Relaxed structures from a DFT study of these cases:
- the reaction BuPO3H2 → O2P(OH)Bu* + H* (by O-H scission; BuPO3H2 = butylphosphonic acid) on Cu2O(100) with 5.6 bridging OH per nm² (a model of copper's native oxide)
- the reaction OH* + BuPO3H2 → O2P(OH)Bu* + H2O (BuPO3H2 = butylphosphonic acid) on Cu2O(100) with 5.6 bridging OH per nm² (a model of copper's native oxide)
- butylphosphonic acid adsorbed on Cu2O(100) with 5.6 bridging OH per nm² (a model of copper's native oxide)

They can include metastable forms and reference structures, such as a clean host or a free molecule. Learned potentials proposed many of the starting structures, and made any amorphous part.

A slab (C4Cu64H27O43P), relaxed in r2SCAN+rVV10 with the first 56 atoms held:
139
Lattice="11.9648 0 0 0 11.9648 0 0 0 32.5" pbc="T T F"
H 2.984 0.804 6.008
H 8.967 0.816 6.012
H 5.975 3.802 6.002
H 11.955 3.81 6.005
H 2.991 6.791 6.003
H 8.97 6.787 6
H -0.001 9.783 6.015
H 5.982 9.79 6.003
O 5.976 2.989 6.521
O 11.957 2.994 6.521
O 2.989 5.976 6.522
O 8.971 5.975 6.521
O 5.98 8.975 6.521
O 11.962 8.967 6.53
O 2.984 11.954 6.526
O 8.966 11.963 6.525
Cu 1.565 0.014 7.71
Cu 4.402 0.014 7.711
Cu 7.549 0.019 7.712
Cu 10.384 0.017 7.71
Cu 1.411 3.013 7.706
Cu 4.558 3.011 7.706
Cu 7.394 3.013 7.707
Cu 10.54 3.014 7.707
Cu 1.57 6.001 7.706
Cu 4.406 5.999 7.708
Cu 7.552 5.999 7.706
Cu 10.388 6.001 7.708
Cu 1.416 8.988 7.714
Cu 4.563 8.997 7.706
Cu 7.397 8.995 7.708
Cu 10.542 8.988 7.713
O 5.975 0.001 8.656
O 2.984 2.988 8.651
O 8.967 2.99 8.653
O 5.98 5.982 8.652
O 11.962 5.983 8.652
O 2.992 8.972 8.655
O 8.968 8.971 8.656
O 11.957 11.963 8.655
Cu 2.983 1.487 9.714
Cu 5.978 1.505 9.71
Cu 8.969 1.488 9.714
Cu 11.958 1.503 9.708
Cu 2.985 4.491 9.708
Cu 5.98 4.481 9.716
Cu 8.97 4.493 9.71
Cu 11.96 4.482 9.714
Cu 2.989 7.469 9.715
Cu 5.978 7.486 9.708
Cu 8.969 7.469 9.718
Cu 11.961 7.485 9.71
Cu 2.986 10.476 9.71
Cu 5.977 10.464 9.718
Cu 8.969 10.476 9.71
Cu 11.958 10.46 9.715
O 0.021 2.99 10.788
O 5.944 2.99 10.789
O 2.957 5.977 10.791
O 8.972 5.977 10.79
O 0.002 8.97 10.794
O 6.004 8.971 10.79
O 3.005 11.962 10.791
O 8.963 11.963 10.792
Cu 7.45 2.969 11.837
Cu 10.484 2.97 11.843
Cu 1.512 0.004 11.859
Cu 1.499 2.991 11.88
Cu 4.47 2.992 11.886
Cu 1.478 5.975 11.885
Cu 4.458 5.97 11.853
Cu 7.478 5.985 11.862
Cu 10.448 5.991 11.887
Cu 1.499 8.962 11.857
Cu 4.509 8.959 11.859
Cu 7.505 8.984 11.859
Cu 10.49 8.986 11.887
Cu 4.495 11.96 11.87
Cu 7.494 11.953 11.901
Cu 10.456 11.957 11.866
O 0.007 0 12.912
O 8.965 2.932 12.873
O 5.964 5.96 12.904
O 3.002 8.952 12.915
O 8.993 9.027 12.935
O 5.984 0.001 12.951
O 2.983 2.994 12.967
O 11.947 5.985 12.957
Cu 8.977 4.495 13.827
Cu 5.996 7.534 13.85
Cu 0.121 10.373 13.823
Cu 3.012 1.409 13.891
Cu 9.025 1.406 13.885
Cu 0.031 1.569 13.866
Cu 6.009 1.571 13.897
Cu 5.998 4.398 13.866
Cu 11.96 4.405 13.894
Cu 2.996 4.573 13.904
Cu 3.024 7.388 13.877
Cu 8.971 7.432 13.882
Cu 0.038 7.568 13.885
Cu 6.01 10.386 13.885
Cu 3.033 10.526 13.86
Cu 9.039 10.609 13.897
O 8.912 5.924 14.973
O 6.038 8.948 15.024
O 5.991 2.995 15.073
O 11.945 2.973 15.066
O 2.978 5.993 15.092
O 0.202 8.991 15.097
O 2.999 11.937 15.055
O 9.156 0.055 15.157
H 10.068 0.068 15.486
H 6.923 8.921 15.45
H 1.099 8.963 15.46
H 0.785 2.977 15.599
H 6.811 3.014 15.582
H 9.683 5.934 15.553
H 3.796 5.994 15.604
H 3.807 11.933 15.583
O 8.639 8.853 15.902
H 11.19 9.534 16.245
H 8.449 11.49 16.705
H 10.87 7.287 16.785
O 10.66 10.013 16.95
H 10.428 4.793 17.112
P 9.161 9.552 17.113
H 0.167 5.219 17.252
O 8.385 10.875 17.477
C 11.15 5.362 17.707
H 8.651 6.655 17.651
C 10.789 6.841 17.785
C 9.387 7.076 18.342
H 11.526 7.367 18.402
C 9.042 8.55 18.594
H 11.167 4.91 18.702
H 8.014 8.644 18.956
H 9.281 6.535 19.287
H 9.695 8.992 19.351

A slab (Cu64H16O40), relaxed in r2SCAN+rVV10 with the first 56 atoms held:
120
Lattice="11.9648 0 0 0 11.9648 0 0 0 32.5" pbc="T T F"
H 2.984 0.804 6.008
H 8.967 0.816 6.012
H 5.975 3.802 6.002
H 11.955 3.81 6.005
H 2.991 6.791 6.003
H 8.97 6.787 6
H -0.001 9.783 6.015
H 5.982 9.79 6.003
O 5.976 2.989 6.521
O 11.957 2.994 6.521
O 2.989 5.976 6.522
O 8.971 5.975 6.521
O 5.98 8.975 6.521
O 11.962 8.967 6.53
O 2.984 11.954 6.526
O 8.966 11.963 6.525
Cu 1.565 0.014 7.71
Cu 4.402 0.014 7.711
Cu 7.549 0.019 7.712
Cu 10.384 0.017 7.71
Cu 1.411 3.013 7.706
Cu 4.558 3.011 7.706
Cu 7.394 3.013 7.707
Cu 10.54 3.014 7.707
Cu 1.57 6.001 7.706
Cu 4.406 5.999 7.708
Cu 7.552 5.999 7.706
Cu 10.388 6.001 7.708
Cu 1.416 8.988 7.714
Cu 4.563 8.997 7.706
Cu 7.397 8.995 7.708
Cu 10.542 8.988 7.713
O 5.975 0.001 8.656
O 2.984 2.988 8.651
O 8.967 2.99 8.653
O 5.98 5.982 8.652
O 11.962 5.983 8.652
O 2.992 8.972 8.655
O 8.968 8.971 8.656
O 11.957 11.963 8.655
Cu 2.983 1.487 9.714
Cu 5.978 1.505 9.71
Cu 8.969 1.488 9.714
Cu 11.958 1.503 9.708
Cu 2.985 4.491 9.708
Cu 5.98 4.481 9.716
Cu 8.97 4.493 9.71
Cu 11.96 4.482 9.714
Cu 2.989 7.469 9.715
Cu 5.978 7.486 9.708
Cu 8.969 7.469 9.718
Cu 11.961 7.485 9.71
Cu 2.986 10.476 9.71
Cu 5.977 10.464 9.718
Cu 8.969 10.476 9.71
Cu 11.958 10.46 9.715
O 5.984 2.99 10.791
O 11.963 2.99 10.788
O 2.989 5.977 10.789
O 8.978 5.978 10.791
O 5.983 8.971 10.789
O 11.962 8.97 10.793
O 2.987 11.962 10.792
O 8.959 11.962 10.791
Cu 1.495 2.99 11.856
Cu 4.496 2.984 11.868
Cu 7.476 2.984 11.867
Cu 10.477 2.987 11.867
Cu 1.504 5.976 11.872
Cu 4.485 5.976 11.858
Cu 7.489 5.977 11.865
Cu 10.47 5.976 11.864
Cu 1.497 8.96 11.856
Cu 4.498 8.967 11.871
Cu 7.474 8.97 11.865
Cu 10.475 8.968 11.872
Cu 1.487 11.96 11.858
Cu 4.472 11.961 11.876
Cu 7.471 11.96 11.872
Cu 10.449 11.96 11.868
O 2.994 2.988 12.924
O 8.978 2.983 12.929
O 0.001 5.977 12.931
O 5.986 5.978 12.919
O 2.995 8.956 12.926
O 8.974 8.968 12.931
O 5.971 11.96 12.937
O 11.952 11.959 12.926
Cu 2.959 1.413 13.868
Cu 8.987 1.411 13.875
Cu 0.039 1.566 13.878
Cu 5.982 1.568 13.881
Cu 0.025 4.399 13.869
Cu 5.999 4.411 13.872
Cu 3.006 4.559 13.873
Cu 8.991 4.556 13.875
Cu 3.011 7.385 13.875
Cu 8.992 7.395 13.877
Cu 5.994 7.545 13.873
Cu 0.017 7.556 13.869
Cu 0.035 10.389 13.879
Cu 5.976 10.387 13.881
Cu 2.964 10.531 13.869
Cu 8.987 10.54 13.876
O 2.957 11.954 15.048
O 0.029 2.985 15.065
O 5.943 2.995 15.053
O 2.978 5.971 15.066
O 8.967 5.975 15.059
O 0.022 8.969 15.065
O 5.94 8.961 15.053
O 8.965 11.959 15.06
H 2.124 11.951 15.536
H 0.857 3.015 15.561
H 6.731 2.987 15.61
H 3.789 5.968 15.589
H 9.777 5.974 15.584
H 0.85 8.937 15.562
H 6.73 8.969 15.607
H 9.776 11.959 15.583

A slab (Cu64H16O40), relaxed in r2SCAN+rVV10 with the first 56 atoms held:
120
Lattice="11.9648 0 0 0 11.9648 0 0 0 32.5" pbc="T T F"
H 2.984 0.804 6.008
H 8.967 0.816 6.012
H 5.975 3.802 6.002
H 11.955 3.81 6.005
H 2.991 6.791 6.003
H 8.97 6.787 6
H -0.001 9.783 6.015
H 5.982 9.79 6.003
O 5.976 2.989 6.521
O 11.957 2.994 6.521
O 2.989 5.976 6.522
O 8.971 5.975 6.521
O 5.98 8.975 6.521
O 11.962 8.967 6.53
O 2.984 11.954 6.526
O 8.966 11.963 6.525
Cu 1.565 0.014 7.71
Cu 4.402 0.014 7.711
Cu 7.549 0.019 7.712
Cu 10.384 0.017 7.71
Cu 1.411 3.013 7.706
Cu 4.558 3.011 7.706
Cu 7.394 3.013 7.707
Cu 10.54 3.014 7.707
Cu 1.57 6.001 7.706
Cu 4.406 5.999 7.708
Cu 7.552 5.999 7.706
Cu 10.388 6.001 7.708
Cu 1.416 8.988 7.714
Cu 4.563 8.997 7.706
Cu 7.397 8.995 7.708
Cu 10.542 8.988 7.713
O 5.975 0.001 8.656
O 2.984 2.988 8.651
O 8.967 2.99 8.653
O 5.98 5.982 8.652
O 11.962 5.983 8.652
O 2.992 8.972 8.655
O 8.968 8.971 8.656
O 11.957 11.963 8.655
Cu 2.983 1.487 9.714
Cu 5.978 1.505 9.71
Cu 8.969 1.488 9.714
Cu 11.958 1.503 9.708
Cu 2.985 4.491 9.708
Cu 5.98 4.481 9.716
Cu 8.97 4.493 9.71
Cu 11.96 4.482 9.714
Cu 2.989 7.469 9.715
Cu 5.978 7.486 9.708
Cu 8.969 7.469 9.718
Cu 11.961 7.485 9.71
Cu 2.986 10.476 9.71
Cu 5.977 10.464 9.718
Cu 8.969 10.476 9.71
Cu 11.958 10.46 9.715
O 5.972 2.99 10.793
O 11.957 2.989 10.788
O 2.99 5.977 10.79
O 8.979 5.978 10.792
O 5.985 8.971 10.791
O 11.963 8.97 10.793
O 2.99 11.962 10.792
O 8.967 11.962 10.791
Cu 1.485 2.987 11.862
Cu 4.482 2.99 11.87
Cu 7.467 2.988 11.863
Cu 10.469 2.986 11.866
Cu 1.502 5.981 11.871
Cu 4.484 5.973 11.864
Cu 7.488 5.974 11.867
Cu 10.472 5.982 11.866
Cu 1.493 8.964 11.864
Cu 4.496 8.963 11.868
Cu 7.477 8.964 11.866
Cu 10.475 8.969 11.872
Cu 1.498 11.954 11.866
Cu 4.483 11.96 11.865
Cu 7.481 11.963 11.871
Cu 10.461 11.953 11.862
O 5.981 0.001 12.932
O 2.981 2.992 12.93
O 8.968 2.989 12.926
O 0.004 5.987 12.935
O 5.986 5.973 12.925
O 2.995 8.958 12.927
O 8.975 8.967 12.932
O 11.961 11.945 12.924
Cu 3.008 1.414 13.868
Cu 8.986 1.415 13.87
Cu 0.009 1.558 13.862
Cu 5.989 1.574 13.877
Cu 0.006 4.406 13.867
Cu 5.989 4.402 13.874
Cu 3.013 4.562 13.879
Cu 8.998 4.562 13.873
Cu 3.014 7.387 13.877
Cu 8.994 7.394 13.877
Cu 5.993 7.547 13.869
Cu 0.04 7.557 13.885
Cu 0.047 10.379 13.881
Cu 5.992 10.389 13.871
Cu 3.009 10.535 13.868
Cu 8.979 10.541 13.874
O 11.942 2.98 15.042
O 2.984 11.957 15.048
O 5.958 2.99 15.065
O 2.992 5.975 15.07
O 8.971 5.978 15.062
O 0.04 8.97 15.077
O 5.961 8.967 15.052
O 8.952 11.961 15.054
H 0.787 2.98 15.568
H 6.771 2.99 15.585
H 3.807 5.975 15.588
H 9.782 5.979 15.585
H 0.861 8.968 15.584
H 6.77 8.968 15.579
H 3.793 11.957 15.575
H 9.76 11.959 15.582

A slab (C4Cu64H25O42P), relaxed in r2SCAN+rVV10 with the first 56 atoms held:
136
Lattice="11.9648 0 0 0 11.9648 0 0 0 32.5" pbc="T T F"
H 2.984 0.804 6.008
H 8.967 0.816 6.012
H 5.975 3.802 6.002
H 11.955 3.81 6.005
H 2.991 6.791 6.003
H 8.97 6.787 6
H -0.001 9.783 6.015
H 5.982 9.79 6.003
O 5.976 2.989 6.521
O 11.957 2.994 6.521
O 2.989 5.976 6.522
O 8.971 5.975 6.521
O 5.98 8.975 6.521
O 11.962 8.967 6.53
O 2.984 11.954 6.526
O 8.966 11.963 6.525
Cu 1.565 0.014 7.71
Cu 4.402 0.014 7.711
Cu 7.549 0.019 7.712
Cu 10.384 0.017 7.71
Cu 1.411 3.013 7.706
Cu 4.558 3.011 7.706
Cu 7.394 3.013 7.707
Cu 10.54 3.014 7.707
Cu 1.57 6.001 7.706
Cu 4.406 5.999 7.708
Cu 7.552 5.999 7.706
Cu 10.388 6.001 7.708
Cu 1.416 8.988 7.714
Cu 4.563 8.997 7.706
Cu 7.397 8.995 7.708
Cu 10.542 8.988 7.713
O 5.975 0.001 8.656
O 2.984 2.988 8.651
O 8.967 2.99 8.653
O 5.98 5.982 8.652
O 11.962 5.983 8.652
O 2.992 8.972 8.655
O 8.968 8.971 8.656
O 11.957 11.963 8.655
Cu 2.983 1.487 9.714
Cu 5.978 1.505 9.71
Cu 8.969 1.488 9.714
Cu 11.958 1.503 9.708
Cu 2.985 4.491 9.708
Cu 5.98 4.481 9.716
Cu 8.97 4.493 9.71
Cu 11.96 4.482 9.714
Cu 2.989 7.469 9.715
Cu 5.978 7.486 9.708
Cu 8.969 7.469 9.718
Cu 11.961 7.485 9.71
Cu 2.986 10.476 9.71
Cu 5.977 10.464 9.718
Cu 8.969 10.476 9.71
Cu 11.958 10.46 9.715
O 0.007 2.988 10.79
O 5.973 2.99 10.79
O 3.018 5.977 10.787
O 8.947 5.98 10.79
O 6.016 8.97 10.791
O 11.947 8.97 10.793
O 2.97 11.962 10.79
O 8.948 11.961 10.792
Cu 10.456 5.93 11.832
Cu 1.494 8.953 11.841
Cu 4.504 8.97 11.835
Cu 1.486 -0.001 11.877
Cu 10.436 0.011 11.868
Cu 1.5 2.99 11.867
Cu 4.493 2.997 11.877
Cu 7.464 2.992 11.861
Cu 10.475 2.982 11.859
Cu 1.528 5.945 11.859
Cu 4.482 5.982 11.902
Cu 7.475 5.973 11.887
Cu 7.493 8.967 11.887
Cu 10.473 8.973 11.891
Cu 4.448 11.947 11.886
Cu 7.459 11.963 11.87
O 5.961 0 12.933
O 11.938 0.018 12.927
O 2.997 3.026 12.939
O 8.969 3.001 12.913
O 0.001 5.881 12.876
O 3.003 8.942 12.878
O 5.988 5.959 12.961
O 8.983 8.975 12.97
Cu 11.928 7.535 13.686
Cu 0.064 10.385 13.825
Cu 8.935 1.434 13.867
Cu 2.96 1.454 13.883
Cu 0.002 1.572 13.903
Cu 5.969 1.567 13.888
Cu 0.01 4.344 13.879
Cu 5.994 4.391 13.91
Cu 2.968 4.581 13.914
Cu 9.03 4.557 13.883
Cu 3.037 7.383 13.879
Cu 9.073 7.392 13.898
Cu 5.947 7.534 13.893
Cu 5.945 10.394 13.88
Cu 2.917 10.495 13.896
Cu 8.954 10.566 13.891
O 2.798 0.019 15.016
O 0.072 8.912 14.975
O 5.875 8.967 15.042
O 8.873 0.03 15.066
O 5.954 2.974 15.09
O 11.939 2.969 15.115
O 2.921 5.976 15.146
O 9.085 5.967 15.077
H 9.659 0.063 15.625
H 0.797 2.964 15.621
H 6.768 2.96 15.609
H 9.92 5.933 15.561
H 6.637 8.965 15.636
H 3.733 5.992 15.67
H 3.509 11.926 15.665
O 2.504 9.009 15.829
H 1.632 6.59 16.087
P 1.095 8.663 16.155
H 8.373 9.55 16.445
O 0.914 7.128 16.521
H 10.297 7.955 16.632
H 10.657 10.415 16.584
H 7.913 8.029 17.253
C 8.523 8.931 17.34
C 10 8.587 17.474
C 10.871 9.837 17.491
C 0.413 9.578 17.55
H 0.961 10.524 17.566
H 8.162 9.509 18.194
H 10.589 10.469 18.34
H 10.174 8 18.382
H 0.691 9.033 18.457

A slab (C4Cu64H25O42P), relaxed in r2SCAN+rVV10 with the first 56 atoms held:
136
Lattice="11.9648 0 0 0 11.9648 0 0 0 32.5" pbc="T T F"
H 2.984 0.804 6.008
H 8.967 0.816 6.012
H 5.975 3.802 6.002
H 11.955 3.81 6.005
H 2.991 6.791 6.003
H 8.97 6.787 6
H -0.001 9.783 6.015
H 5.982 9.79 6.003
O 5.976 2.989 6.521
O 11.957 2.994 6.521
O 2.989 5.976 6.522
O 8.971 5.975 6.521
O 5.98 8.975 6.521
O 11.962 8.967 6.53
O 2.984 11.954 6.526
O 8.966 11.963 6.525
Cu 1.565 0.014 7.71
Cu 4.402 0.014 7.711
Cu 7.549 0.019 7.712
Cu 10.384 0.017 7.71
Cu 1.411 3.013 7.706
Cu 4.558 3.011 7.706
Cu 7.394 3.013 7.707
Cu 10.54 3.014 7.707
Cu 1.57 6.001 7.706
Cu 4.406 5.999 7.708
Cu 7.552 5.999 7.706
Cu 10.388 6.001 7.708
Cu 1.416 8.988 7.714
Cu 4.563 8.997 7.706
Cu 7.397 8.995 7.708
Cu 10.542 8.988 7.713
O 5.975 0.001 8.656
O 2.984 2.988 8.651
O 8.967 2.99 8.653
O 5.98 5.982 8.652
O 11.962 5.983 8.652
O 2.992 8.972 8.655
O 8.968 8.971 8.656
O 11.957 11.963 8.655
Cu 2.983 1.487 9.714
Cu 5.978 1.505 9.71
Cu 8.969 1.488 9.714
Cu 11.958 1.503 9.708
Cu 2.985 4.491 9.708
Cu 5.98 4.481 9.716
Cu 8.97 4.493 9.71
Cu 11.96 4.482 9.714
Cu 2.989 7.469 9.715
Cu 5.978 7.486 9.708
Cu 8.969 7.469 9.718
Cu 11.961 7.485 9.71
Cu 2.986 10.476 9.71
Cu 5.977 10.464 9.718
Cu 8.969 10.476 9.71
Cu 11.958 10.46 9.715
O 2.978 0 10.793
O 5.997 2.991 10.79
O 11.954 2.988 10.789
O 3.047 5.975 10.79
O 8.935 5.978 10.792
O 6.016 8.971 10.794
O 11.918 8.97 10.787
O 8.942 11.96 10.793
Cu 1.494 2.996 11.849
Cu 1.543 5.943 11.846
Cu 10.447 5.938 11.831
Cu 1.478 8.968 11.806
Cu 4.483 8.978 11.81
Cu 1.475 0.012 11.862
Cu 10.425 0.004 11.875
Cu 4.512 3.008 11.865
Cu 7.479 2.987 11.871
Cu 10.467 2.97 11.871
Cu 4.517 6.003 11.906
Cu 7.482 6.017 11.915
Cu 7.482 8.954 11.902
Cu 10.465 8.957 11.91
Cu 4.46 11.947 11.891
Cu 7.462 11.928 11.887
O 11.928 0.021 12.925
O 3.004 3.042 12.905
O 8.971 2.97 12.941
O 0.005 5.9 12.856
O 2.975 8.955 12.852
O 6.005 6.049 13.003
O 8.972 8.938 12.98
O 5.967 11.931 12.958
Cu 0.114 7.521 13.715
Cu 3.015 7.345 13.792
Cu 0.163 10.397 13.823
Cu 2.909 10.547 13.826
Cu 8.945 1.402 13.895
Cu 2.935 1.481 13.862
Cu 5.986 1.555 13.88
Cu 11.959 1.581 13.893
Cu 0.017 4.369 13.868
Cu 6.002 4.443 13.888
Cu 9.04 4.535 13.895
Cu 2.975 4.588 13.89
Cu 9.091 7.371 13.922
Cu 5.717 10.398 13.94
Cu 8.973 10.523 13.896
Cu 5.741 7.6 13.957
O 2.745 0.045 14.986
O 5.965 2.997 15.039
O 0.332 8.918 14.953
O 11.93 2.99 15.092
O 9.082 5.943 15.087
O 2.951 5.982 15.125
O 5.513 9.004 15.127
O 8.995 11.946 15.072
H 4.603 9.005 15.481
H 0.77 2.975 15.625
H 6.772 3.01 15.569
H 9.896 5.912 15.606
H 3.794 6 15.598
H 8.197 11.915 15.615
H 3.44 11.946 15.652
O 2.72 9.089 15.912
H 1.774 6.648 16.146
P 1.295 8.739 16.191
H 8.46 9.344 16.334
H 10.745 10.442 16.484
O 1.12 7.227 16.627
H 10.514 7.95 16.594
H 8.118 7.907 17.286
C 8.685 8.839 17.28
C 10.181 8.591 17.417
C 10.984 9.887 17.398
C 0.539 9.715 17.498
H 1.034 10.689 17.451
H 8.31 9.472 18.09
H 10.66 10.522 18.229
H 10.393 8.039 18.34
H 0.831 9.253 18.446

A slab (Cu64H16O40), relaxed in r2SCAN+rVV10 with the first 56 atoms held:
120
Lattice="11.9648 0 0 0 11.9648 0 0 0 32.5" pbc="T T F"
H 2.984 0.804 6.008
H 8.967 0.816 6.012
H 5.975 3.802 6.002
H 11.955 3.81 6.005
H 2.991 6.791 6.003
H 8.97 6.787 6
H -0.001 9.783 6.015
H 5.982 9.79 6.003
O 5.976 2.989 6.521
O 11.957 2.994 6.521
O 2.989 5.976 6.522
O 8.971 5.975 6.521
O 5.98 8.975 6.521
O 11.962 8.967 6.53
O 2.984 11.954 6.526
O 8.966 11.963 6.525
Cu 1.565 0.014 7.71
Cu 4.402 0.014 7.711
Cu 7.549 0.019 7.712
Cu 10.384 0.017 7.71
Cu 1.411 3.013 7.706
Cu 4.558 3.011 7.706
Cu 7.394 3.013 7.707
Cu 10.54 3.014 7.707
Cu 1.57 6.001 7.706
Cu 4.406 5.999 7.708
Cu 7.552 5.999 7.706
Cu 10.388 6.001 7.708
Cu 1.416 8.988 7.714
Cu 4.563 8.997 7.706
Cu 7.397 8.995 7.708
Cu 10.542 8.988 7.713
O 5.975 0.001 8.656
O 2.984 2.988 8.651
O 8.967 2.99 8.653
O 5.98 5.982 8.652
O 11.962 5.983 8.652
O 2.992 8.972 8.655
O 8.968 8.971 8.656
O 11.957 11.963 8.655
Cu 2.983 1.487 9.714
Cu 5.978 1.505 9.71
Cu 8.969 1.488 9.714
Cu 11.958 1.503 9.708
Cu 2.985 4.491 9.708
Cu 5.98 4.481 9.716
Cu 8.97 4.493 9.71
Cu 11.96 4.482 9.714
Cu 2.989 7.469 9.715
Cu 5.978 7.486 9.708
Cu 8.969 7.469 9.718
Cu 11.961 7.485 9.71
Cu 2.986 10.476 9.71
Cu 5.977 10.464 9.718
Cu 8.969 10.476 9.71
Cu 11.958 10.46 9.715
O 5.982 2.99 10.791
O 11.963 2.99 10.788
O 2.992 5.977 10.789
O 8.978 5.978 10.791
O 5.982 8.971 10.79
O 11.96 8.97 10.793
O 2.987 11.962 10.792
O 8.963 11.962 10.791
Cu 1.495 2.99 11.857
Cu 4.495 2.985 11.871
Cu 7.475 2.983 11.866
Cu 10.478 2.984 11.869
Cu 1.506 5.976 11.87
Cu 4.487 5.977 11.859
Cu 7.49 5.975 11.867
Cu 10.469 5.975 11.863
Cu 1.493 8.962 11.857
Cu 4.496 8.965 11.871
Cu 7.473 8.97 11.867
Cu 10.473 8.968 11.873
Cu 1.491 11.96 11.862
Cu 4.476 11.959 11.87
Cu 7.474 11.96 11.87
Cu 10.453 11.96 11.869
O 2.991 2.99 12.926
O 8.978 2.981 12.928
O 0.003 5.975 12.928
O 5.988 5.978 12.922
O 2.991 8.955 12.925
O 8.973 8.968 12.932
O 5.974 11.958 12.933
O 11.955 11.96 12.93
Cu 2.986 1.415 13.871
Cu 8.982 1.41 13.876
Cu 0.039 1.566 13.882
Cu 5.983 1.567 13.877
Cu 0.023 4.399 13.868
Cu 6.001 4.409 13.873
Cu 3.014 4.56 13.877
Cu 8.995 4.554 13.874
Cu 3.015 7.385 13.876
Cu 8.993 7.394 13.876
Cu 6.001 7.545 13.875
Cu 0.016 7.553 13.867
Cu 0.033 10.387 13.88
Cu 5.983 10.386 13.879
Cu 2.989 10.529 13.869
Cu 8.982 10.54 13.878
O 3.027 11.954 15.044
O 0.03 2.987 15.066
O 5.95 2.992 15.052
O 2.99 5.973 15.068
O 8.974 5.973 15.057
O 0.018 8.965 15.063
O 5.951 8.961 15.055
O 8.954 11.958 15.063
H 0.859 3.017 15.559
H 6.74 2.982 15.605
H 3.803 5.972 15.588
H 9.785 5.973 15.581
H 0.845 8.935 15.56
H 6.745 8.971 15.603
H 2.228 11.951 15.584
H 9.76 11.959 15.592

A slab (C4Cu64H27O43P), relaxed in r2SCAN+rVV10 with the first 56 atoms held:
139
Lattice="11.9648 0 0 0 11.9648 0 0 0 32.5" pbc="T T F"
H 2.984 0.804 6.008
H 8.967 0.816 6.012
H 5.975 3.802 6.002
H 11.955 3.81 6.005
H 2.991 6.791 6.003
H 8.97 6.787 6
H -0.001 9.783 6.015
H 5.982 9.79 6.003
O 5.976 2.989 6.521
O 11.957 2.994 6.521
O 2.989 5.976 6.522
O 8.971 5.975 6.521
O 5.98 8.975 6.521
O 11.962 8.967 6.53
O 2.984 11.954 6.526
O 8.966 11.963 6.525
Cu 1.565 0.014 7.71
Cu 4.402 0.014 7.711
Cu 7.549 0.019 7.712
Cu 10.384 0.017 7.71
Cu 1.411 3.013 7.706
Cu 4.558 3.011 7.706
Cu 7.394 3.013 7.707
Cu 10.54 3.014 7.707
Cu 1.57 6.001 7.706
Cu 4.406 5.999 7.708
Cu 7.552 5.999 7.706
Cu 10.388 6.001 7.708
Cu 1.416 8.988 7.714
Cu 4.563 8.997 7.706
Cu 7.397 8.995 7.708
Cu 10.542 8.988 7.713
O 5.975 0.001 8.656
O 2.984 2.988 8.651
O 8.967 2.99 8.653
O 5.98 5.982 8.652
O 11.962 5.983 8.652
O 2.992 8.972 8.655
O 8.968 8.971 8.656
O 11.957 11.963 8.655
Cu 2.983 1.487 9.714
Cu 5.978 1.505 9.71
Cu 8.969 1.488 9.714
Cu 11.958 1.503 9.708
Cu 2.985 4.491 9.708
Cu 5.98 4.481 9.716
Cu 8.97 4.493 9.71
Cu 11.96 4.482 9.714
Cu 2.989 7.469 9.715
Cu 5.978 7.486 9.708
Cu 8.969 7.469 9.718
Cu 11.961 7.485 9.71
Cu 2.986 10.476 9.71
Cu 5.977 10.464 9.718
Cu 8.969 10.476 9.71
Cu 11.958 10.46 9.715
O 2.985 0.001 10.796
O 0.024 2.989 10.793
O 5.975 2.989 10.792
O 2.971 5.978 10.785
O 8.972 5.978 10.792
O 6.069 8.969 10.78
O 11.902 8.968 10.785
O 8.928 11.963 10.796
Cu 1.472 9.04 11.788
Cu 4.559 9.026 11.809
Cu 1.477 0.01 11.865
Cu 4.461 0.003 11.905
Cu 10.419 0.007 11.874
Cu 1.532 2.995 11.859
Cu 4.488 2.99 11.872
Cu 7.461 2.983 11.872
Cu 10.492 2.976 11.862
Cu 10.462 5.938 11.866
Cu 1.485 5.965 11.871
Cu 4.462 5.994 11.86
Cu 7.481 5.959 11.862
Cu 7.515 8.964 11.911
Cu 10.441 8.965 11.897
Cu 7.45 11.955 11.898
O 3.016 9.118 12.775
O 11.925 0.005 12.926
O 8.978 2.979 12.909
O 11.952 5.909 12.938
O 5.974 5.968 12.908
O 3.014 3.023 12.959
O 8.982 8.968 13.015
O 5.961 11.93 12.983
Cu 2.938 7.467 13.588
Cu 2.91 1.371 13.814
Cu 11.941 7.521 13.826
Cu 6.058 7.555 13.831
Cu 8.955 1.431 13.888
Cu 0.162 1.553 13.898
Cu 5.856 1.558 13.894
Cu 0.165 4.352 13.901
Cu 5.855 4.409 13.871
Cu 9.019 4.524 13.891
Cu 2.993 4.643 13.864
Cu 9.026 7.369 13.916
Cu 5.959 10.345 13.926
Cu 0.026 10.395 13.876
Cu 2.98 10.596 13.864
Cu 8.972 10.562 13.922
O 2.937 6.16 14.958
O 0.015 8.944 14.989
O 2.881 0.001 15.109
O 8.899 0.03 15.085
O 0.331 2.95 15.092
O 5.692 2.997 15.072
O 9.012 5.931 15.079
O 6.013 8.906 15.124
H 1.225 2.958 15.482
H 0.85 8.816 15.499
H 1.997 11.871 15.494
H 9.687 0.039 15.643
H 9.825 5.93 15.6
H 6.87 8.943 15.571
H 6.429 3.009 15.695
H 3.986 2.96 15.929
H 4.988 7.844 16.234
O 2.335 8.268 16.211
H 3.157 1.76 16.34
O 3.111 2.726 16.294
H 0.685 5.36 16.282
P 3.02 6.95 16.319
O 4.551 7.091 16.695
C 0.853 5.624 17.335
H 2.895 4.904 17.509
H 0.315 6.562 17.51
C 2.352 5.853 17.558
H 11.205 4.34 17.918
H 0.816 3.584 17.997
C 0.28 4.514 18.212
H 2.55 6.304 18.533
C 0.346 4.82 19.703
H 11.797 5.756 19.934
H 1.378 4.912 20.048
H 11.842 4.028 20.288
